Relaxed point defects in SiGa2S2 (P-3m1)

Each is one defect in a periodic cell, named by the atoms that it adds and removes. Nearby atoms may have rearranged, and its site needn't be the most stable one. Unless it was free, the lattice is the bulk crystal's, which may come from another functional.

Si in place of one S atom (Ga72S71Si37, charge -1, atomic moments summing to 0.5 μB), relaxed in r2SCAN+rVV10:
180
Lattice="10.9819 0 0 5.491 9.5106 0 0 0 36.9355" pbc="T T T"
Si 3.658 0.007 1.168
Si 7.318 0.007 1.168
Si 10.98 0.007 1.168
Si 5.488 3.176 1.168
Si 9.149 3.177 1.168
Si 12.81 3.178 1.168
Si 7.319 6.347 1.168
Si 10.979 6.348 1.168
Si 14.64 6.347 1.168
Si 3.656 2.123 2.034
Si 7.317 2.123 2.034
Si 10.978 2.124 2.033
Si 5.487 5.293 2.034
Si 9.148 5.294 2.034
Si 12.807 5.294 2.034
Si 7.318 8.464 2.033
Si 10.977 8.464 2.034
Si 14.638 8.464 2.033
Ga 3.651 2.135 4.424
Ga 7.312 2.132 4.424
Ga 10.975 2.134 4.423
Ga 5.479 5.306 4.424
Ga 9.143 5.307 4.424
Ga 12.806 5.307 4.424
Ga 7.313 8.477 4.423
Ga 10.975 8.478 4.424
Ga 14.631 8.474 4.423
S 1.824 1.074 5.449
S 5.483 1.076 5.45
S 9.146 1.073 5.446
S 7.313 4.244 5.445
S 10.976 4.246 5.445
S 5.484 7.417 5.446
S 9.146 7.417 5.447
S 12.805 7.416 5.45
S 3.654 4.244 5.45
S 3.651 0.017 8.616
S 7.311 0.018 8.613
S 10.973 0.014 8.617
S 5.481 3.19 8.612
S 9.139 3.191 8.617
S 12.805 3.191 8.622
S 7.311 6.358 8.613
S 10.975 6.358 8.614
S 14.633 6.358 8.616
Ga 1.819 1.075 9.664
Ga 5.481 1.079 9.662
Ga 9.141 1.077 9.662
Ga 3.654 4.249 9.668
Ga 7.307 4.25 9.665
Ga 10.968 4.249 9.665
Ga 5.481 7.414 9.666
Ga 9.14 7.415 9.662
Ga 12.802 7.419 9.663
Ga 1.835 1.057 12.097
Ga 5.496 1.052 12.094
Ga 9.154 1.058 12.094
Ga 3.658 4.225 12.1
Ga 7.332 4.225 12.098
Ga 10.984 4.226 12.097
Ga 5.496 7.395 12.1
Ga 9.158 7.393 12.096
Ga 12.812 7.395 12.096
S 3.666 2.111 13.12
S 7.323 2.112 13.12
S 10.983 2.114 13.122
S 5.495 5.279 13.113
S 9.158 5.285 13.125
S 12.809 5.286 13.124
S 7.327 8.457 13.119
S 10.983 8.455 13.122
S 14.642 8.458 13.116
S 5.49 1.049 16.235
S 3.651 4.219 16.201
S 7.324 4.219 16.198
S 5.49 7.399 16.205
S 9.154 7.399 16.247
S 12.808 7.396 16.241
S 1.822 1.056 16.296
S 9.156 1.06 16.3
S 10.979 4.213 16.299
Ga 5.491 3.181 17.239
Ga 3.675 6.322 17.244
Ga 7.306 6.321 17.242
Ga 3.661 0 17.296
Ga 10.985 6.331 17.293
Ga 12.813 9.506 17.294
Ga 1.852 3.174 17.369
Ga 9.128 3.178 17.371
Ga 5.491 9.477 17.368
Ga 3.65 0.003 19.728
Ga 7.316 0.004 19.725
Ga 5.478 3.171 19.669
Ga 10.973 6.343 19.724
Ga 7.318 6.357 19.669
Ga 14.629 6.351 19.67
Ga 10.978 0.025 19.821
Ga 9.145 3.178 19.821
Ga 12.802 3.173 19.822
S 3.72 2.114 20.745
S 7.245 2.115 20.739
S 5.487 5.288 20.692
S 9.109 5.348 20.74
S 12.84 5.343 20.736
S 7.342 8.404 20.745
S 14.612 8.403 20.733
S 10.977 8.455 20.748
Si 10.972 2.129 20.837
S 1.821 1.063 23.795
S 5.484 1.056 23.816
S 9.14 1.062 23.791
S 3.657 4.232 23.798
S 7.311 4.231 23.795
S 10.971 4.237 23.788
S 5.483 7.399 23.804
S 9.149 7.402 23.817
S 12.797 7.403 23.81
Ga 3.653 2.123 24.823
Ga 7.311 2.124 24.825
Ga 10.967 2.125 24.812
Ga 5.484 5.286 24.824
Ga 9.138 5.285 24.823
Ga 12.804 5.287 24.82
Ga 7.312 8.462 24.822
Ga 10.974 8.461 24.843
Ga 14.629 8.461 24.82
Ga 3.663 2.092 27.257
Ga 7.33 2.094 27.259
Ga 10.987 2.097 27.25
Ga 5.498 5.266 27.254
Ga 9.163 5.267 27.257
Ga 12.811 5.264 27.254
Ga 7.327 8.443 27.255
Ga 10.989 8.434 27.271
Ga 14.648 8.444 27.255
S 1.832 3.155 28.302
S 5.493 3.156 28.301
S 9.159 3.156 28.303
S 3.662 6.326 28.296
S 7.326 6.327 28.299
S 10.988 6.321 28.318
S 5.495 9.5 28.305
S 9.155 9.496 28.312
S 12.818 9.496 28.314
S 3.668 2.097 31.475
S 7.327 2.095 31.48
S 10.99 2.095 31.481
S 5.497 5.266 31.479
S 9.16 5.267 31.481
S 12.819 5.268 31.476
S 7.327 8.437 31.479
S 10.99 8.434 31.476
S 14.649 8.437 31.477
Ga 1.842 1.036 32.502
Ga 5.497 1.033 32.5
Ga 9.161 1.034 32.503
Ga 3.667 4.205 32.501
Ga 7.33 4.206 32.502
Ga 10.994 4.206 32.503
Ga 5.499 7.377 32.502
Ga 9.161 7.379 32.502
Ga 12.822 7.377 32.502
Si 1.836 1.047 34.892
Si 5.496 1.048 34.89
Si 9.156 1.047 34.893
Si 3.666 4.217 34.891
Si 7.325 4.217 34.892
Si 10.987 4.218 34.893
Si 5.496 7.387 34.893
Si 9.156 7.388 34.892
Si 12.817 7.388 34.892
Si 1.834 3.164 35.758
Si 5.494 3.163 35.758
Si 9.154 3.164 35.758
Si 3.663 6.334 35.758
Si 7.325 6.333 35.758
Si 10.984 6.335 35.758
Si 5.494 9.504 35.758
Si 9.155 9.505 35.758
Si 12.814 9.504 35.758

S in place of one Ga atom (Ga71S73Si36, charge -1), loosely relaxed in r2SCAN+rVV10:
180
Lattice="10.9819 0 0 5.491 9.5106 0 0 0 36.9355" pbc="T T T"
Si 1.842 3.16 1.155
Si 5.499 3.163 1.159
Si 9.161 3.162 1.162
Si 3.673 6.331 1.157
Si 7.33 6.333 1.158
Si 10.991 6.33 1.173
Si 5.503 9.5 1.156
Si 9.162 9.502 1.158
Si 12.824 9.505 1.173
Si 3.669 2.107 2.025
Si 7.327 2.112 2.029
Si 10.991 2.106 2.02
Si 5.5 5.278 2.026
Si 9.156 5.277 2.029
Si 12.824 5.275 2.024
Si 7.331 8.448 2.025
Si 10.989 8.449 2.028
Si 14.654 8.446 2.026
Ga 3.666 2.119 4.411
Ga 7.318 2.121 4.414
Ga 10.987 2.117 4.407
Ga 5.493 5.281 4.412
Ga 9.148 5.284 4.414
Ga 12.822 5.28 4.41
Ga 7.326 8.455 4.411
Ga 10.982 8.459 4.413
Ga 14.648 8.45 4.411
S 1.837 1.056 5.443
S 9.156 1.055 5.437
S 10.987 4.227 5.442
S 5.499 7.392 5.446
S 9.157 7.395 5.449
S 12.816 7.392 5.442
S 5.494 1.057 5.452
S 3.668 4.224 5.455
S 7.322 4.227 5.457
S 3.655 0.011 8.589
S 7.317 0.012 8.588
S 10.977 0.01 8.586
S 5.486 3.181 8.59
S 9.146 3.18 8.592
S 12.808 3.18 8.595
S 7.315 6.351 8.591
S 10.977 6.351 8.591
S 14.638 6.351 8.593
Ga 1.822 1.065 9.626
Ga 5.485 1.069 9.624
Ga 9.147 1.067 9.626
Ga 3.657 4.24 9.627
Ga 7.314 4.241 9.626
Ga 10.973 4.24 9.625
Ga 5.485 7.413 9.627
Ga 9.143 7.411 9.624
Ga 12.806 7.413 9.625
Ga 1.842 1.048 12.059
Ga 5.497 1.047 12.057
Ga 9.157 1.05 12.058
Ga 3.668 4.221 12.059
Ga 7.329 4.223 12.059
Ga 10.986 4.223 12.057
Ga 5.501 7.384 12.06
Ga 9.156 7.389 12.058
Ga 12.816 7.389 12.057
S 3.669 2.109 13.092
S 7.325 2.11 13.09
S 10.988 2.108 13.087
S 5.497 5.275 13.097
S 9.156 5.28 13.096
S 12.816 5.278 13.091
S 7.326 8.449 13.093
S 10.985 8.448 13.091
S 14.649 8.448 13.087
S 1.814 1.065 16.23
S 5.472 1.065 16.229
S 9.132 1.071 16.221
S 3.641 4.235 16.222
S 7.303 4.241 16.23
S 10.96 4.239 16.225
S 5.477 7.413 16.22
S 9.134 7.412 16.23
S 12.791 7.412 16.226
Ga 3.647 0.009 17.281
Ga 7.307 0.011 17.271
Ga 10.963 0.01 17.267
Ga 5.474 3.177 17.269
Ga 9.133 3.177 17.269
Ga 12.793 3.178 17.266
Ga 10.965 6.349 17.271
Ga 14.629 6.349 17.257
Ga 7.305 6.353 17.271
Ga 3.638 0.029 19.716
Ga 7.284 0.02 19.702
Ga 10.954 0.016 19.698
Ga 5.451 3.193 19.7
Ga 9.111 3.2 19.699
Ga 12.794 3.195 19.699
Ga 7.284 6.372 19.702
Ga 10.955 6.371 19.704
Ga 14.619 6.356 19.685
S 3.63 2.138 20.743
S 7.283 2.135 20.719
S 10.953 2.137 20.709
S 5.46 5.303 20.726
S 9.118 5.313 20.718
S 12.791 5.308 20.717
S 7.295 8.481 20.734
S 10.957 8.473 20.746
S 14.612 8.464 20.711
S 8.989 1.019 23.657
S 10.943 4.43 23.653
S 7.272 4.277 23.793
S 5.342 1.1 23.854
S 3.626 4.25 23.882
S 5.468 7.451 23.88
S 9.054 7.54 23.86
S 1.701 1.15 23.982
S 12.786 7.433 23.966
Ga 10.712 2.298 24.487
Ga 7.227 2.13 24.773
Ga 9.107 5.391 24.78
Ga 5.458 5.328 24.905
Ga 10.919 8.515 24.925
Ga 3.572 2.196 25.038
Ga 12.77 5.274 24.968
Ga 7.219 8.524 25.042
Ga 14.646 8.528 24.971
S 10.78 2.272 26.73
Ga 7.307 2.033 27.187
Ga 9.218 5.348 27.192
Ga 5.539 5.26 27.332
Ga 11.005 8.446 27.345
Ga 12.861 5.088 27.409
Ga 14.826 8.508 27.415
Ga 3.645 2.168 27.492
Ga 7.254 8.464 27.494
S 9.296 3.09 27.926
S 7.371 0.003 28.319
S 5.645 3.148 28.347
S 7.419 6.236 28.339
S 3.688 6.323 28.259
S 11.016 6.302 28.319
S 9.194 9.492 28.392
S 2.146 3.279 28.719
S 5.538 9.184 28.733
S 3.705 2.078 31.494
S 7.357 2.096 31.483
S 11.001 2.098 31.471
S 5.514 5.261 31.463
S 9.182 5.252 31.478
S 12.825 5.284 31.493
S 7.367 8.422 31.489
S 11.014 8.427 31.489
S 14.644 8.43 31.493
Ga 1.854 1.033 32.48
Ga 5.53 1.025 32.507
Ga 9.187 1.032 32.5
Ga 3.679 4.204 32.472
Ga 7.344 4.208 32.495
Ga 11.012 4.196 32.503
Ga 5.514 7.377 32.47
Ga 9.189 7.365 32.505
Ga 12.832 7.376 32.53
Si 1.852 1.037 34.875
Si 5.519 1.038 34.896
Si 9.173 1.038 34.891
Si 3.681 4.209 34.87
Si 7.34 4.21 34.887
Si 11.002 4.209 34.893
Si 5.51 7.379 34.869
Si 9.176 7.374 34.895
Si 12.828 7.382 34.913
Si 1.853 3.152 35.744
Si 5.505 3.158 35.749
Si 3.684 6.322 35.747
Si 7.335 6.327 35.748
Si 5.513 9.492 35.745
Si 9.17 9.496 35.747
Si 9.168 3.155 35.753
Si 10.999 6.32 35.768
Si 12.835 9.499 35.768

S in place of one Ga atom (Ga71S73Si36, charge -3), loosely relaxed in r2SCAN+rVV10:
180
Lattice="10.9819 0 0 5.491 9.5106 0 0 0 36.9355" pbc="T T T"
Si 5.475 9.433 1.007
Si 1.852 3.195 1.085
Si 9.101 3.191 1.09
Si 3.638 0.008 1.202
Si 7.313 0.009 1.197
Si 10.968 6.333 1.201
Si 7.327 6.354 1.246
Si 14.605 6.353 1.241
Si 5.471 3.149 1.262
Si 10.968 2.071 1.706
Si 3.598 2.116 2.099
Si 7.344 2.117 2.095
Si 5.472 5.295 2.066
Si 9.156 5.254 2.087
Si 12.775 5.253 2.094
Si 7.278 8.499 2.074
Si 10.967 8.46 2.055
Si 14.651 8.497 2.067
S 11.003 1.802 3.717
Ga 3.532 2.073 4.524
Ga 7.408 2.076 4.52
Ga 9.257 5.24 4.514
Ga 12.669 5.234 4.525
Ga 5.465 5.331 4.463
Ga 10.972 8.473 4.464
Ga 7.287 8.652 4.496
Ga 14.65 8.653 4.491
S 5.478 1.098 5.402
S 7.308 4.255 5.442
S 9.123 7.407 5.383
S 12.822 7.412 5.387
S 3.638 4.248 5.452
S 5.479 7.459 5.451
S 10.957 4.421 5.718
S 2.073 0.955 5.808
S 8.887 0.967 5.791
S 0.007 0.014 8.588
S 3.692 0.006 8.628
S 7.309 0.003 8.625
S 1.85 3.2 8.583
S 5.501 3.184 8.605
S 9.154 3.198 8.589
S 7.34 6.366 8.597
S 10.997 6.378 8.601
S 14.647 6.363 8.597
Ga 1.845 1.082 9.581
Ga 5.501 1.073 9.641
Ga 9.151 1.079 9.585
Ga 3.67 4.252 9.609
Ga 7.329 4.253 9.607
Ga 10.994 4.258 9.579
Ga 5.5 7.418 9.603
Ga 9.176 7.413 9.632
Ga 12.815 7.413 9.635
Ga 1.847 1.062 12.018
Ga 9.175 1.061 12.019
Ga 3.688 4.227 12.044
Ga 7.335 4.229 12.043
Ga 11.003 4.227 12.018
Ga 5.514 7.398 12.039
Ga 5.515 1.077 12.065
Ga 9.164 7.389 12.059
Ga 12.844 7.385 12.062
S 3.667 2.119 13.107
S 7.356 2.121 13.109
S 11 2.119 13.081
S 5.509 5.292 13.108
S 9.17 5.272 13.101
S 12.833 5.269 13.105
S 7.334 8.468 13.097
S 11.004 8.461 13.094
S 14.671 8.467 13.099
S 1.835 1.055 16.219
S 5.495 1.057 16.219
S 9.155 1.054 16.217
S 3.665 4.227 16.215
S 7.326 4.227 16.217
S 10.986 4.227 16.222
S 5.495 7.396 16.216
S 9.154 7.395 16.222
S 12.818 7.395 16.217
Ga 0.005 -0.001 17.246
Ga 3.667 0.001 17.247
Ga 1.839 3.17 17.244
Ga 5.496 3.172 17.244
Ga 9.156 3.168 17.245
Ga 3.668 6.339 17.246
Ga 7.323 6.339 17.248
Ga 10.99 6.342 17.248
Ga 12.818 9.51 17.245
Ga 1.825 3.157 19.674
Ga 5.485 3.155 19.674
Ga 9.147 3.155 19.674
Ga 3.653 6.328 19.676
Ga 7.316 6.328 19.676
Ga 10.979 6.328 19.677
Ga 5.484 9.497 19.676
Ga 9.149 9.499 19.676
Ga 12.806 9.496 19.675
S 3.657 2.103 20.715
S 7.318 2.102 20.712
S 10.979 2.102 20.714
S 5.486 5.27 20.712
S 9.149 5.271 20.711
S 12.81 5.271 20.715
S 7.319 8.444 20.713
S 10.979 8.443 20.714
S 14.638 8.443 20.715
S 1.828 1.064 23.834
S 5.488 1.061 23.833
S 9.148 1.065 23.83
S 3.656 4.234 23.837
S 7.322 4.233 23.833
S 10.979 4.23 23.832
S 5.489 7.403 23.839
S 9.148 7.406 23.838
S 12.812 7.405 23.836
Ga 3.658 2.119 24.879
Ga 7.316 2.12 24.877
Ga 10.976 2.119 24.879
Ga 5.489 5.286 24.878
Ga 9.15 5.29 24.878
Ga 12.804 5.291 24.879
Ga 7.317 8.464 24.88
Ga 10.979 8.462 24.88
Ga 14.638 8.467 24.88
Ga 3.67 2.098 27.312
Ga 7.33 2.102 27.312
Ga 10.988 2.103 27.314
Ga 5.503 5.267 27.311
Ga 9.16 5.27 27.312
Ga 12.817 5.269 27.312
Ga 7.333 8.441 27.313
Ga 10.989 8.442 27.315
Ga 14.648 8.445 27.313
S 1.838 3.158 28.337
S 5.497 3.157 28.333
S 9.157 3.161 28.339
S 3.667 6.328 28.328
S 7.328 6.328 28.335
S 10.989 6.328 28.338
S 5.499 9.499 28.333
S 9.16 9.5 28.341
S 12.817 9.501 28.338
S 3.664 2.089 31.449
S 5.486 5.24 31.359
S 7.307 2.09 31.452
S 10.979 2.092 31.462
S 9.138 5.265 31.465
S 12.814 5.264 31.462
S 7.319 8.422 31.453
S 10.976 8.431 31.486
S 14.635 8.422 31.452
Ga 1.84 1.027 32.508
Ga 5.488 1.038 32.534
Ga 9.14 1.029 32.505
Ga 3.685 4.21 32.495
Ga 7.287 4.21 32.5
Ga 10.977 4.206 32.514
Ga 5.486 7.317 32.466
Ga 9.139 7.368 32.535
Ga 12.817 7.369 32.532
Si 5.482 7.303 34.842
Si 1.828 1.036 34.88
Si 9.136 1.03 34.876
Si 5.481 1.052 34.924
Si 3.686 4.225 34.879
Si 7.285 4.222 34.885
Si 10.974 4.223 34.888
Si 9.135 7.382 34.923
Si 12.809 7.382 34.919
Si 5.481 9.425 35.637
Si 1.847 3.173 35.696
Si 9.12 3.165 35.699
Si 5.481 3.161 35.822
Si 7.311 6.321 35.808
Si 10.971 6.329 35.784
Si 14.63 6.323 35.805
Si 9.138 9.503 35.787
Si 12.803 9.503 35.783

S in place of one Ga atom (Ga71S73Si36, charge -2, atomic moments summing to 0.6 μB), relaxed in r2SCAN+rVV10:
180
Lattice="10.9819 0 0 5.491 9.5106 0 0 0 36.9355" pbc="T T T"
Si 5.475 9.41 1.005
Si 9.114 3.186 1.134
Si 12.824 3.195 1.128
Si 3.641 0.008 1.19
Si 7.309 0.009 1.189
Si 5.477 3.163 1.232
Si 7.333 6.339 1.232
Si 10.965 6.335 1.204
Si 14.604 6.342 1.232
Si 10.972 2.03 1.769
Si 3.622 2.119 2.076
Si 7.327 2.118 2.078
Si 5.475 5.297 2.056
Si 9.158 5.261 2.104
Si 12.772 5.265 2.106
Si 7.288 8.481 2.051
Si 10.964 8.463 2.052
Si 14.642 8.484 2.051
S 10.994 1.712 3.819
Ga 5.463 5.337 4.447
Ga 3.595 2.102 4.488
Ga 7.36 2.107 4.489
Ga 9.249 5.264 4.526
Ga 12.675 5.257 4.531
Ga 10.97 8.485 4.456
Ga 7.3 8.613 4.462
Ga 14.63 8.616 4.465
S 5.482 1.097 5.432
S 3.643 4.255 5.446
S 7.298 4.265 5.433
S 9.128 7.429 5.404
S 12.811 7.431 5.407
S 5.476 7.466 5.432
S 2.048 0.998 5.692
S 8.926 1.015 5.68
S 10.957 4.415 5.7
S 3.682 0.018 8.605
S 7.316 0.016 8.604
S 10.99 0.021 8.583
S 1.848 3.2 8.582
S 5.495 3.192 8.593
S 9.15 3.201 8.588
S 7.33 6.365 8.597
S 10.991 6.386 8.595
S 14.65 6.364 8.596
Ga 1.841 1.084 9.59
Ga 5.498 1.081 9.625
Ga 9.154 1.083 9.59
Ga 3.668 4.253 9.611
Ga 7.323 4.252 9.609
Ga 10.99 4.263 9.578
Ga 5.497 7.426 9.608
Ga 9.163 7.424 9.622
Ga 12.816 7.424 9.624
Ga 1.854 1.059 12.026
Ga 9.17 1.061 12.024
Ga 3.681 4.231 12.045
Ga 7.346 4.234 12.043
Ga 10.999 4.231 12.016
Ga 5.515 7.393 12.042
Ga 5.512 1.06 12.055
Ga 9.166 7.394 12.053
Ga 12.838 7.395 12.054
S 3.676 2.119 13.097
S 7.346 2.122 13.097
S 11.001 2.119 13.073
S 5.513 5.284 13.103
S 9.176 5.282 13.102
S 12.824 5.279 13.095
S 7.334 8.465 13.097
S 11 8.455 13.102
S 14.671 8.466 13.092
S 1.832 1.048 16.213
S 5.497 1.046 16.215
S 9.157 1.048 16.208
S 3.666 4.219 16.211
S 7.326 4.217 16.212
S 10.986 4.215 16.209
S 5.495 7.387 16.212
S 9.156 7.387 16.219
S 12.816 7.388 16.211
Ga 1.837 3.16 17.239
Ga 5.497 3.16 17.24
Ga 9.158 3.157 17.239
Ga 3.666 6.327 17.239
Ga 7.325 6.325 17.242
Ga 10.991 6.323 17.24
Ga 5.494 9.497 17.24
Ga 9.156 9.5 17.242
Ga 12.823 9.497 17.24
Ga 10.978 0 19.672
Ga 5.485 3.175 19.671
Ga 9.149 3.175 19.671
Ga 12.808 3.175 19.671
Ga 7.318 6.344 19.673
Ga 10.978 6.344 19.671
Ga 14.636 6.342 19.671
Ga 9.146 9.509 19.673
Ga 12.808 9.508 19.671
S 3.658 2.111 20.708
S 7.318 2.111 20.705
S 10.98 2.112 20.708
S 5.488 5.285 20.711
S 9.15 5.284 20.712
S 12.809 5.284 20.712
S 7.318 8.452 20.715
S 10.98 8.453 20.713
S 14.64 8.451 20.712
S 1.826 1.063 23.844
S 5.489 1.062 23.839
S 9.148 1.062 23.84
S 3.659 4.232 23.84
S 7.318 4.231 23.836
S 10.977 4.238 23.837
S 5.487 7.403 23.848
S 9.151 7.401 23.841
S 12.804 7.402 23.84
Ga 3.659 2.121 24.885
Ga 7.316 2.122 24.884
Ga 10.974 2.128 24.882
Ga 5.488 5.286 24.886
Ga 9.144 5.289 24.884
Ga 12.808 5.29 24.883
Ga 7.32 8.462 24.884
Ga 10.977 8.465 24.887
Ga 14.631 8.463 24.884
Ga 3.668 2.094 27.318
Ga 7.334 2.097 27.319
Ga 10.988 2.097 27.318
Ga 5.502 5.268 27.319
Ga 9.164 5.267 27.318
Ga 12.817 5.268 27.317
Ga 7.329 8.442 27.318
Ga 10.992 8.439 27.321
Ga 14.653 8.446 27.318
S 1.837 3.157 28.34
S 5.498 3.155 28.336
S 9.16 3.158 28.346
S 3.666 6.329 28.335
S 7.332 6.328 28.338
S 10.99 6.328 28.347
S 5.499 9.499 28.348
S 9.159 9.496 28.346
S 12.821 9.498 28.346
S 5.487 5.227 31.405
S 3.664 2.088 31.463
S 7.31 2.088 31.461
S 10.976 2.091 31.473
S 9.146 5.263 31.476
S 12.808 5.265 31.474
S 7.315 8.424 31.473
S 10.977 8.426 31.489
S 14.638 8.422 31.468
Ga 1.837 1.031 32.515
Ga 5.49 1.032 32.53
Ga 9.14 1.028 32.512
Ga 3.67 4.203 32.511
Ga 7.307 4.2 32.514
Ga 10.979 4.202 32.523
Ga 5.487 7.317 32.48
Ga 9.143 7.368 32.537
Ga 12.815 7.369 32.535
Si 1.829 1.036 34.887
Si 5.481 1.049 34.916
Si 9.135 1.029 34.884
Si 3.673 4.217 34.896
Si 7.302 4.209 34.9
Si 10.975 4.221 34.9
Si 5.482 7.292 34.854
Si 9.139 7.38 34.921
Si 12.805 7.38 34.919
Si 5.481 9.422 35.633
Si 1.833 3.162 35.729
Si 9.138 3.152 35.734
Si 5.483 3.158 35.806
Si 7.32 6.314 35.804
Si 10.971 6.329 35.789
Si 14.622 6.319 35.804
Si 9.141 9.501 35.779
Si 12.8 9.5 35.778

S in place of one Si atom (Ga72S73Si35, charge +2), loosely relaxed in r2SCAN+rVV10:
180
Lattice="10.9819 0 0 5.491 9.5106 0 0 0 36.9355" pbc="T T T"
Si 3.662 0.008 1.156
Si 7.304 0.001 1.156
Si 1.86 3.216 1.157
Si 5.496 3.19 1.164
Si 9.125 3.202 1.152
Si 3.674 6.338 1.164
Si 7.311 6.335 1.166
Si 10.98 6.38 1.156
Si 5.481 9.477 1.161
S 10.988 2.112 2.007
Si 3.656 2.107 2.058
Si 7.325 2.101 2.059
Si 5.49 5.29 2.068
Si 9.176 5.312 2.065
Si 12.785 5.326 2.073
Si 7.338 8.471 2.063
Si 10.971 8.478 2.065
Si 14.607 8.47 2.071
Ga 3.682 2.159 4.444
Ga 7.287 2.157 4.445
Ga 5.485 5.299 4.46
Ga 9.103 5.32 4.451
Ga 12.847 5.323 4.46
Ga 7.309 8.426 4.45
Ga 14.64 8.428 4.458
Ga 10.977 8.486 4.456
Ga 10.98 2.129 4.604
S 1.834 1.062 5.424
S 9.144 1.065 5.422
S 10.977 4.253 5.418
S 5.485 1.087 5.478
S 3.663 4.243 5.49
S 7.311 4.241 5.487
S 5.486 7.403 5.489
S 9.151 7.415 5.477
S 12.803 7.417 5.486
S 3.653 0.016 8.564
S 7.318 0.018 8.566
S 10.976 0.016 8.568
S 5.485 3.187 8.568
S 9.146 3.183 8.575
S 12.806 3.184 8.579
S 7.312 6.353 8.573
S 10.977 6.353 8.568
S 14.639 6.355 8.576
Ga 1.823 1.068 9.628
Ga 5.483 1.076 9.619
Ga 9.146 1.07 9.629
Ga 3.658 4.244 9.628
Ga 7.312 4.244 9.627
Ga 10.972 4.246 9.629
Ga 5.485 7.417 9.628
Ga 9.141 7.414 9.62
Ga 12.807 7.417 9.622
Ga 1.843 1.05 12.063
Ga 5.499 1.045 12.057
Ga 9.157 1.049 12.064
Ga 3.668 4.224 12.063
Ga 7.332 4.226 12.062
Ga 10.988 4.226 12.063
Ga 5.502 7.383 12.064
Ga 9.158 7.389 12.059
Ga 12.817 7.389 12.06
S 3.673 2.11 13.08
S 7.324 2.111 13.079
S 10.989 2.109 13.078
S 5.499 5.274 13.09
S 9.158 5.281 13.088
S 12.817 5.28 13.085
S 7.328 8.449 13.082
S 10.986 8.448 13.081
S 14.65 8.447 13.078
S 1.833 1.053 16.216
S 5.496 1.052 16.215
S 9.155 1.054 16.213
S 3.664 4.223 16.214
S 7.324 4.221 16.214
S 10.986 4.221 16.215
S 5.495 7.393 16.216
S 9.155 7.393 16.224
S 12.816 7.393 16.217
Ga 1.838 3.163 17.254
Ga 5.495 3.163 17.252
Ga 9.157 3.162 17.253
Ga 3.667 6.332 17.253
Ga 7.324 6.33 17.255
Ga 10.99 6.33 17.256
Ga 5.494 9.504 17.253
Ga 9.157 9.507 17.255
Ga 12.82 9.504 17.253
Ga 3.654 0.005 19.688
Ga 7.317 0.006 19.686
Ga 10.977 0.009 19.688
Ga 5.484 3.181 19.685
Ga 9.149 3.18 19.687
Ga 12.807 3.182 19.688
Ga 10.976 6.348 19.689
Ga 14.636 6.347 19.688
Ga 7.318 6.351 19.689
S 3.657 2.117 20.718
S 7.317 2.119 20.715
S 10.98 2.119 20.721
S 5.489 5.291 20.72
S 9.148 5.288 20.723
S 12.807 5.29 20.724
S 7.316 8.46 20.725
S 10.979 8.46 20.721
S 14.64 8.458 20.721
S 9.146 1.062 23.849
S 7.314 4.232 23.847
S 10.974 4.239 23.846
S 1.822 1.064 23.855
S 5.486 1.064 23.85
S 3.657 4.233 23.85
S 5.483 7.404 23.858
S 9.148 7.402 23.855
S 12.802 7.402 23.851
Ga 3.655 2.122 24.877
Ga 7.315 2.122 24.876
Ga 10.97 2.128 24.873
Ga 5.485 5.288 24.878
Ga 9.141 5.288 24.876
Ga 12.805 5.29 24.876
Ga 7.315 8.463 24.876
Ga 10.976 8.467 24.879
Ga 14.629 8.464 24.876
Ga 3.668 2.097 27.313
Ga 7.33 2.099 27.313
Ga 10.988 2.098 27.309
Ga 5.501 5.27 27.313
Ga 9.161 5.269 27.312
Ga 12.817 5.27 27.312
Ga 7.326 8.442 27.312
Ga 10.99 8.439 27.315
Ga 14.651 8.444 27.313
S 1.835 3.158 28.358
S 5.496 3.159 28.361
S 9.159 3.159 28.36
S 3.666 6.329 28.359
S 7.328 6.329 28.361
S 10.988 6.327 28.367
S 5.497 9.501 28.365
S 9.157 9.497 28.364
S 12.818 9.499 28.364
S 3.664 2.117 31.481
S 7.324 2.116 31.481
S 10.987 2.114 31.473
S 5.497 5.282 31.536
S 9.149 5.277 31.471
S 12.825 5.275 31.471
S 7.324 8.447 31.482
S 10.986 8.448 31.47
S 14.65 8.444 31.48
Ga 1.837 1.05 32.473
Ga 5.495 1.046 32.478
Ga 9.158 1.049 32.467
Ga 3.655 4.214 32.512
Ga 7.342 4.214 32.512
Ga 10.988 4.229 32.466
Ga 5.499 7.408 32.513
Ga 9.161 7.387 32.479
Ga 12.814 7.385 32.477
Si 9.142 1.048 34.868
Si 1.844 1.051 34.875
Si 5.494 1.055 34.876
Si 3.662 4.222 34.917
Si 7.33 4.223 34.917
Si 10.986 4.247 34.866
Si 5.497 7.401 34.918
Si 9.156 7.399 34.877
Si 12.817 7.397 34.875
Si 3.667 0 35.75
Si 10.981 0.03 35.747
Si 9.183 3.158 35.74
Si 12.787 3.162 35.744
Si 10.985 6.354 35.748
Si 12.807 9.508 35.748
Si 5.495 3.161 35.762
Si 7.333 6.345 35.762
Si 14.638 6.345 35.759
